Relaxed structures: amorphous Sb32Ge25S30Te13

A learned potential made each cell by melting and quenching, and DFT then relaxed it at 0 K.

A cell of the glass, with its volume free (25 Ge, 30 S, 32 Sb and 13 Te atoms), relaxed in r2SCAN+rVV10:
100
Lattice="14.0987 0 0 0 14.0987 0 0 0 14.0987" pbc="T T T"
Te 6.807 9.135 0.11
Sb 9.744 11.349 0.339
S 11.518 12.998 0.748
Ge 1.325 0.821 0.934
S 0.966 12.63 1.13
S 7.622 4.935 1.369
S 13.296 1.318 1.525
S 11.022 3.943 1.45
S 0.917 4.495 1.454
Sb 8.448 1.288 1.559
Sb 0.048 9.25 1.587
Ge 5.557 3.964 1.755
Te 7.569 12.69 1.879
Ge 13.166 3.466 2.097
Sb 12.456 6.993 2.137
Sb 9.678 7.609 2.234
Ge 13.003 11.905 2.222
Te 4.15 6.112 2.332
Ge 6.752 7.012 2.844
Sb 10.451 10.263 2.956
Sb 4.078 12.695 3.049
Sb 2.926 1.25 3.077
Sb 6.504 2.072 3.483
S 10.992 0.965 3.619
Ge 1.662 4.704 3.774
Te 5.568 9.513 3.899
Ge 12.823 13.733 4.028
Sb 8.619 3.988 4.105
Sb 1.891 11.044 4.124
S 1.185 7.005 4.195
Ge 8.596 11.866 4.196
Te 13.152 3.781 4.639
S 6.973 5.725 4.806
Sb 12.932 6.969 4.966
Te 1.04 0.769 5.239
Sb 3.265 8.848 5.51
Sb 9.795 13.957 5.468
Te 12.865 9.857 5.56
Sb 4.932 13.439 5.707
S 9.18 8.548 5.942
Sb 6.68 11.06 5.969
S 11.957 12.94 6.005
Ge 2.334 12.656 6.202
Ge 4.104 5.45 6.47
Sb 9.649 3.14 6.627
S 5.357 3.367 6.571
S 10.425 5.487 6.604
S 2.147 4.048 7.207
Ge 10.768 9.605 7.157
Sb 8.376 6.622 7.264
Ge 3.577 2.112 7.672
S 9.626 11.535 7.703
Ge 13.02 1.339 7.869
Ge 7.242 3.672 7.966
S 1.565 7.401 7.99
Te 3.945 10.048 8.049
S 13.108 5.21 8.438
Te 7.628 1.125 8.499
S 4.879 6.247 8.636
S 13.686 11.316 8.636
Ge 1.785 12.201 8.657
Ge 1.171 5.378 8.8
S 11.37 0.057 9.157
S 0.742 0.447 9.171
Ge 12.83 3.239 9.528
Sb 11.591 8.517 9.502
Ge 3.174 7.922 9.561
S 7.555 9.134 9.63
S 4.766 13.089 9.58
S 10.572 3.572 9.724
Ge 8.914 10.896 9.75
S 4.19 2.684 9.892
Ge 5.721 4.537 9.93
Sb 9.113 7.213 10.088
Ge 13.245 13.021 10.057
Ge 5.745 0.935 10.372
Sb 9.993 1.471 10.799
S 10.833 10.486 10.793
S 1.807 5.059 10.884
S 7.997 12.497 11.015
Ge 5.749 11.966 11.302
Sb 0.603 8.694 11.551
Te 2.064 11.336 11.759
Sb 5.261 9.317 11.91
Sb 14.068 3.467 11.957
Sb 1.588 1.001 12.271
Sb 5.239 5.662 12.397
S 11.782 1.876 12.649
S 8.718 3.678 12.588
Te 11.974 6.228 12.593
Sb 13.775 12.71 12.784
Sb 6.889 1.361 13.06
Ge 10.919 3.903 13.279
Ge 7.774 5.65 13.301
Sb 12.642 9.646 13.292
Sb 9.432 7.801 13.367
Sb 4.613 3.058 13.531
Te 5.004 13.252 13.459
Te 2.041 7.617 13.778
Sb 3.461 10.114 14.037

A cell of the glass, with its volume free (25 Ge, 30 S, 32 Sb and 13 Te atoms), relaxed in r2SCAN+rVV10:
100
Lattice="14.2807 0 0 0 14.2807 0 0 0 14.2807" pbc="T T T"
Ge 6.59 8.918 0.014
Sb 8.086 0.504 0.322
S 5.522 12.391 0.34
Te 4.407 3.657 0.406
Ge 4.621 10.346 0.406
Sb 1.136 8.162 0.626
S 9.969 11.784 0.837
Sb 12.599 0.666 1.121
S 8.181 4.561 1.13
Sb 13.628 12.274 1.116
S 8.201 8.194 1.389
Te 12.853 8.947 1.484
Ge 10.171 13.87 1.773
Sb 4.174 13.806 1.965
Te 13.363 4.804 2.084
Sb 6.323 1.516 2.379
Ge 1.271 6.187 2.418
Sb 3.19 9.273 2.364
Ge 3.236 4.704 2.503
Sb 11.322 6.725 2.496
S 1.837 1.417 2.97
S 4.961 6.014 3.061
S 6.6 10.863 3.299
Sb 1.858 11.453 3.543
Sb 13.405 1.701 3.711
S 10.134 9.912 3.797
Te 10.404 2.376 4.124
Ge 2.689 3.034 4.242
Ge 9.85 13.993 4.315
S 7.457 0.166 4.373
S 1.713 6.906 4.54
Ge 3.989 7.476 4.605
Sb 14.184 9.566 4.651
Ge 8.123 9.88 4.685
Te 12.602 11.978 4.692
S 11.387 6.65 4.92
Ge 6.452 12.471 4.888
S 7.496 7.777 5.113
Sb 6.271 4.042 5.341
S 4.519 2.307 5.358
Ge 11.434 8.929 5.549
Sb 0.143 13.919 5.524
S 1.014 3.33 5.715
S 4.545 13.23 5.707
Ge 3.283 11.32 5.823
S 7.719 11.36 6.363
S 5.049 5.79 6.595
Sb 11.618 3.246 6.788
Sb 4.845 9.459 7.016
Ge 8.618 7.513 7.086
S 9.856 9.368 7.268
S 14.217 6.156 7.385
S 1.774 11.853 7.423
Sb 10.295 13.457 7.409
Ge 1.64 4.642 7.476
Sb 0.44 9.812 7.527
Ge 9.557 1.81 7.724
Ge 7.337 3.036 7.696
Ge 10.01 5.466 7.674
Sb 12.779 0.533 7.763
Ge 4.103 4.27 8.106
Te 2.679 8.231 8.222
S 6.437 1.105 8.656
S 11.272 6.95 8.947
S 0.873 3.163 9.208
Sb 7.026 7.397 9.214
Te 5.476 11.339 9.206
S 2.692 14.222 9.3
Ge 13.194 5.908 9.373
Ge 12.815 3.524 9.604
Sb 8.223 4.754 9.642
S 13.72 12.037 9.788
Sb 4.211 1.697 10.008
S 9.709 2.127 9.996
Sb 11.193 10.123 10.143
Sb 9.574 12.542 10.13
Te 3.914 5.667 10.424
Sb 13.662 0.074 10.605
Ge 7.809 0.874 10.646
Ge 9.009 8.492 10.809
Sb 3.418 12.435 10.871
S 14.193 7.119 11.007
Ge 5.385 9.239 11.046
Sb 0.969 10.808 11.337
Sb 2.195 3.707 11.353
Te 6.597 3.059 12.046
Sb 11.088 14.117 11.981
Te 12.72 3.41 12.237
Te 7.622 10.31 12.311
Sb 5.22 0.391 12.427
Te 9.978 6.572 12.419
S 11.834 10.027 12.528
S 3.667 9.885 12.701
Sb 0.284 5.465 12.769
Te 1.023 12.973 13.172
S 6.07 6.91 13.392
Sb 8.998 3.04 13.639
Ge 11.629 12.009 13.589
Sb 3.006 1.215 14.166
Ge 8.129 6.454 14.228

A cell of the glass, with its volume free (25 Ge, 30 S, 32 Sb and 13 Te atoms), relaxed in r2SCAN+rVV10:
100
Lattice="14.1065 0 0 0 14.1065 0 0 0 14.1065" pbc="T T T"
S 11.975 0.709 0.064
Sb 1.458 11.544 0.116
S 3.391 6.706 0.351
Sb 7.515 10.621 0.44
S 0.361 3.629 0.763
Te 4.775 10.579 1.205
Sb 4.427 2.745 1.578
S 9.91 6.907 1.57
Sb 5.299 7.711 1.623
Sb 12.977 11.626 1.553
Ge 13.153 8.982 1.678
Sb 2.661 0.489 2.01
Sb 8.649 12.84 2.006
S 1.224 8.925 2.198
Sb 1.901 6.495 2.274
Te 9.419 2.622 2.381
Sb 11.784 1.001 2.502
Te 6.669 4.951 2.516
Ge 13.566 3.072 2.768
Ge 11.747 7.29 2.793
S 10.241 11.065 3.075
S 3.18 4.033 3.325
Ge 5.011 13.284 3.255
S 7.449 8.595 3.398
Ge 8.709 6.62 3.606
Ge 12.383 5.072 3.746
Ge 1.669 2.346 3.76
S 3.831 7.257 3.795
S 5.72 1.215 4.072
Te 0.379 13.262 4.199
Sb 3.29 9.686 4.525
S 7.053 11.695 4.493
S 10.786 8.186 4.62
Sb 10.226 4.312 5.208
Ge 10.714 11.648 5.167
S 4.027 12.436 5.265
Te 9.756 0.013 5.462
Te 14.022 6.127 5.513
Ge 7.462 9.575 5.454
S 13.755 9.733 5.69
Ge 13.079 11.878 5.882
Ge 2.267 13.575 6.024
Te 12.309 2.343 6.083
Ge 7.333 13.139 6.224
S 5.139 9.547 6.277
Ge 5.733 0.993 6.382
Sb 2.132 2.099 6.479
S 7.647 2.35 6.577
Sb 4.412 4.077 6.607
Ge 11.859 7.659 6.646
Te 7.132 6.173 6.719
Sb 1.733 9.139 6.982
S 10.513 5.736 7.186
Sb 9.887 10.138 7.372
Sb 13.968 4.033 7.556
Ge 5.193 7.619 7.564
Sb 2.858 6.351 7.826
Ge 10.362 13.746 8.066
Sb 1.979 11.981 8.196
Ge 12.73 12.904 8.158
Sb 8.231 12.139 8.605
Sb 7.508 3.242 8.819
S 5.034 3.642 8.983
S 10.454 1.643 9.135
Sb 8.455 7.649 9.13
Sb 4.476 13.029 9.175
Te 12.054 10.679 9.281
S 6.179 8.687 9.372
Sb 11.984 4.495 9.635
Sb 2.691 1.257 9.679
Te 13.033 7.145 9.777
Sb 0.452 13.526 10.106
S 7.138 1.143 10.246
S 7.765 5.809 10.867
Ge 9.257 1.134 10.96
S 9.473 9.141 11.106
Sb 5.329 6.381 11.213
Ge 1.299 6.538 11.152
S 2.085 8.734 11.258
Te 13.828 3.232 11.368
Te 4.315 11.661 11.686
S 10.046 13.274 11.676
Sb 10.937 7.365 11.916
Sb 0.27 10.251 11.901
Sb 6.988 12.309 12.204
S 9.775 2.84 12.29
Sb 3.498 0.972 12.49
S 5.492 4.206 12.586
S 6.15 7.968 12.931
Ge 8.246 6.885 13.039
Sb 3.049 3.73 13.336
S 0.161 6.556 13.319
Ge 12.977 8.451 13.361
Ge 12.782 4.545 13.516
Sb 0.998 0.262 13.686
S 11.425 11.205 13.771
Ge 10.379 13.226 13.958
Te 6.754 0.499 14.096
Ge 8.392 2.587 14.052
Ge 7.249 4.767 14.095

A cell of the glass, with its volume free (25 Ge, 30 S, 32 Sb and 13 Te atoms), relaxed in r2SCAN+rVV10:
100
Lattice="14.2333 0 0 0 14.2333 0 0 0 14.2333" pbc="T T T"
Sb 1.815 2.391 0.054
Sb 3.83 10.127 0.551
Sb 7.903 1.171 0.879
S 10.507 5.123 0.934
S 10.422 13.212 0.961
Sb 14.103 8.515 1.069
S 6.387 13.447 1.402
Ge 5.296 3.552 1.62
Te 14.194 4.051 1.625
Te 6.41 5.994 1.641
Ge 13.641 12.934 1.608
S 1.913 13.134 1.695
Sb 11.674 2.734 1.861
Sb 3.317 0.929 2.263
Te 2.277 7.66 2.315
S 9.425 8.124 2.696
S 13.223 0.719 2.759
Ge 9.088 5.732 2.879
Ge 2.059 11.259 3.229
Te 7.314 2.575 3.351
S 6.071 9.347 3.383
Sb 3.176 4.279 3.756
Sb 13.851 6.221 4.023
Sb 12.452 11.466 4.01
Ge 5.415 6.436 4.198
S 9.104 11.87 4.157
S 10.101 0.961 4.27
Ge 8.027 8.594 4.332
Sb 1.669 1.94 4.366
S 3.881 12.136 4.434
Ge 12.053 14.095 4.54
Sb 6.198 0.297 4.695
S 0.502 12.101 4.731
S 13.579 8.538 4.85
S 5.234 4.114 5.019
Te 11.397 5.296 5.01
Ge 4.987 10.336 5.09
S 7.552 6.607 5.272
Ge 8.703 13.771 5.363
Ge 8.551 10.484 5.845
Ge 11.574 7.992 5.957
S 3.662 8.77 6.023
Sb 1.547 5.386 6.087
S 13.137 0.953 6.2
S 6.468 11.129 6.58
Sb 8.606 3.472 6.919
Te 12.286 10.92 6.938
Sb 2.824 1.643 6.986
Ge 5.402 1.07 7.18
Sb 1.81 9.853 7.313
Sb 1.798 13.203 7.383
Sb 4.655 5.336 7.773
Ge 9.853 11.418 7.786
Sb 0.355 3.41 7.948
Ge 1.243 7.273 7.944
Ge 8.667 13.696 7.932
Sb 6.776 7.371 7.958
Sb 13.259 13.69 8.176
Ge 6.27 3.161 8.259
Sb 11.996 4.627 8.302
Te 12.796 7.393 8.396
Te 10.066 1.688 8.577
Te 8.971 5.724 8.602
Sb 5.774 13.419 9.046
S 9.637 9.766 9.334
Sb 3.335 10.119 9.827
Sb 3.059 6.502 9.889
Sb 3.002 13.024 9.933
Ge 1.59 4.299 10.175
Te 13.598 1.481 10.441
S 3.074 2.585 10.429
S 13.903 11.23 10.385
S 6.792 2.96 10.459
Sb 7.618 10.371 10.582
Te 6.944 7.712 10.848
Ge 11.909 4.882 11.002
Sb 5.614 1.006 11.307
S 0.348 7.787 11.314
Ge 1.228 9.85 11.448
S 10.662 12.775 11.485
Ge 1.841 0.959 11.56
S 10.991 6.79 11.818
S 10.362 3.429 11.877
Ge 12.781 12.124 12.086
Sb 14.129 4.208 12.291
S 7.638 13.895 12.264
S 4.591 11.795 12.881
Sb 9.334 5.378 12.994
Te 4.298 7.938 13.041
Ge 0.301 6.697 13.293
S 12.023 10.417 13.42
Ge 10.267 11.805 13.488
Sb 13.709 14.227 13.482
Te 8.097 10.338 13.604
Ge 6.532 12.537 13.632
Sb 11 1.046 13.713
S 3.44 4.287 13.912
S 6.437 2.724 13.964
Sb 1.157 10.718 13.964
Ge 2.572 6.392 14.202

A cell of the glass, with its volume free (25 Ge, 30 S, 32 Sb and 13 Te atoms), relaxed in r2SCAN+rVV10:
100
Lattice="14.1532 0 0 0 14.1532 0 0 0 14.1532" pbc="T T T"
Te 3.748 7.407 0.323
Ge 10.738 9.988 0.536
Te 11.534 12.658 0.564
Te 11.323 1.783 0.686
Ge 0.321 12.502 0.79
Te 4.903 3.147 0.875
S 8.577 7.355 0.889
Sb 6.563 14.12 0.863
Sb 2.48 4.813 1.005
Sb 10.98 7.115 1.286
S 5.328 10.084 1.295
S 2.98 12.929 1.504
S 0.002 6.218 1.56
Ge 10.758 4.293 1.654
S 8.52 3.755 1.862
Ge 6.579 11.762 2.158
Te 0.791 2.714 2.319
Sb 0.176 8.502 2.477
Sb 4.412 0.394 2.836
S 8.521 10.857 2.888
Sb 3.058 7.89 3.044
Ge 13.702 13.315 3.08
Sb 6.637 6.198 3.231
Te 9.528 0.238 3.681
Sb 12.159 1.287 3.824
Ge 8.462 2.652 3.817
Ge 0.278 5.071 3.765
S 2.67 5.588 3.802
S 12.836 11.36 3.806
S 11.488 4.41 3.89
Ge 10.921 6.669 3.979
S 6.276 2.221 4.136
Ge 5.58 8.579 4.143
S 5.558 12.528 4.051
Te 1.495 0.22 4.625
Sb 13.365 7.382 4.954
Ge 8.618 6.47 5.086
S 2.516 10.583 5.069
Sb 8.072 10.548 5.301
Sb 5.798 4.385 5.383
Ge 4.797 10.875 5.747
Te 10.544 9.412 5.981
Te 0.45 3.595 6.147
Sb 8.634 4.017 6.114
Ge 12.285 11.405 6.07
Ge 2.195 12.481 6.184
Sb 8.056 13.246 6.394
Te 4.871 7.622 6.566
Te 12.609 0.598 6.729
S 4.182 12.982 6.971
Sb 0.099 9.681 7.081
Sb 3.603 2.393 7.153
Sb 1.771 5.82 7.197
Sb 7.535 7.804 7.343
Sb 11.4 2.779 8.028
S 0.801 12.127 7.973
Sb 10.477 12.893 8.011
S 5.92 1.9 8.092
S 3.496 4.535 8.346
Sb 6.69 11.848 8.635
S 2.097 1.308 8.835
S 0.115 5.824 9.018
S 6.619 5.982 8.969
S 9.711 1.217 9.085
S 12.905 9.223 9.065
Sb 8.281 4.212 9.432
S 3.504 10.07 9.431
Ge 5.804 0.12 9.475
S 10.099 5.991 9.624
Ge 2.329 11.942 9.729
S 8.883 11.851 9.736
Ge 3.392 0.004 10.088
Ge 0.166 7.78 10.094
Sb 12.84 2.958 10.627
Ge 5.937 7.636 10.719
S 3.731 6.812 10.816
Ge 2.43 8.609 10.806
S 4.933 3.555 11.052
Sb 13.715 13.754 11.055
Sb 9.208 8.923 11.161
Ge 11.494 5.272 11.254
S 0.852 11.528 11.369
Te 7.191 0.519 11.649
Sb 10.444 1.511 11.569
Sb 11.161 12.777 11.882
Sb 7.133 3.435 12.133
Sb 11.812 9.525 12.228
Sb 13.198 7.031 12.368
Ge 2.914 0.489 12.465
S 6.574 6.244 12.508
Ge 3.702 2.789 12.726
S 1.944 4.218 12.745
Ge 8.713 6.885 12.843
S 9.961 4.944 12.91
Sb 4.961 10.663 13.057
Sb 2.199 9.662 13.299
Te 8.49 10.656 13.296
Ge 0.588 0.346 13.384
Sb 13.782 2.843 13.782
Ge 4.335 13.173 13.842

A cell of the glass, with its volume free (25 Ge, 30 S, 32 Sb and 13 Te atoms), relaxed in r2SCAN+rVV10:
100
Lattice="14.1386 0 0 0 14.1386 0 0 0 14.1386" pbc="T T T"
Sb 4.871 2.13 0.119
Ge 7.207 3.574 0.23
Ge 0.125 4.951 0.419
Ge 1.703 8.444 0.532
Te 9.648 10.89 0.588
Sb 7.563 8.909 0.821
Ge 3.534 12.109 0.916
S 8.955 2.296 1.019
Sb 4.222 7.621 0.993
S 13.5 11.218 1.144
S 12.278 0.506 1.3
Ge 7.054 5.758 1.531
S 0.725 3.081 1.604
Ge 1.548 10.669 1.6
Sb 7.961 0.018 1.655
Ge 0.313 6.972 1.848
Sb 3.549 4.962 1.969
Sb 11.937 7.717 2.155
S 3.028 13.851 2.406
Ge 12.946 2.299 2.459
S 11.565 4.026 2.501
S 9.002 5.666 2.681
Te 6.221 11.397 2.737
S 6.32 1.213 3.078
Ge 9.382 3.37 3.23
Sb 12.684 10.222 3.242
S 5.616 4.747 3.299
Ge 4.956 13.582 3.44
Sb 3.941 8.562 3.748
Sb 10.633 12.464 3.75
Sb 8.606 8.616 3.769
S 10.147 0.817 4.017
Sb 1.98 6.368 4.011
Te 1.222 10.24 4.221
S 3.159 2.212 4.548
S 13.552 1.795 4.571
Ge 0.198 13.5 4.587
Sb 12.417 6.178 4.776
Sb 8.158 11.255 4.941
Ge 1.117 3.546 5.084
Sb 6.345 7.331 5.101
Ge 5.263 3.294 5.359
S 4.664 13.13 5.598
Ge 10.026 7.331 5.684
Ge 3.216 0.604 6.156
Ge 10.826 1.218 6.199
Sb 8.584 5.052 6.232
Te 12.073 12.733 6.227
Te 3.92 5.324 6.548
S 1.224 13.948 6.642
Sb 11.365 4.156 6.731
S 8.597 1.495 6.824
Ge 12.449 9.726 6.964
Te 13.747 7.313 7.059
Sb 3.492 8.822 7.19
S 10.242 8.985 7.2
Te 6.319 9.242 7.217
S 0.756 3.208 7.363
S 2.642 11.066 7.614
S 4.255 1.507 7.877
Sb 7.341 13.373 8.059
S 9.554 12.452 8.519
Sb 2.832 3.502 8.619
Sb 11.668 6.117 8.945
Ge 8.893 2.223 8.969
Sb 8.576 4.928 9.088
S 6.114 4.435 9.216
S 13.044 9.947 9.182
Sb 13.797 12.287 9.414
S 1.927 6.275 9.583
Sb 4.074 7.528 9.684
S 10.8 1.432 9.833
Ge 2.278 11.479 9.805
S 7.345 0.89 9.946
Te 6.082 11.633 10.078
Te 1.186 1.122 10.207
Ge 9.779 13.565 10.565
Sb 13.211 4.358 10.652
Te 9.523 9.833 10.674
Sb 3.567 13.595 10.769
Ge 2.906 9.45 11.112
Sb 7.307 7.527 11.16
Ge 5.999 4.195 11.424
Ge 0.778 6.247 11.518
Te 12.213 12.531 11.813
S 4.386 2.745 11.906
Ge 8.048 11.77 11.972
S 7.967 3.52 12.221
Sb 0.599 8.838 12.301
S 5.533 6.097 12.462
Ge 6.495 9.707 12.482
S 4.273 10.071 12.838
Sb 12.453 1.184 13.034
Sb 1.234 1.399 13.016
S 1.804 4.889 13.04
Sb 11.015 9.116 13.006
Sb 1.856 12.717 12.997
Te 11.974 4.529 13.232
Sb 9.056 6.954 13.433
Te 6.348 13.917 13.501
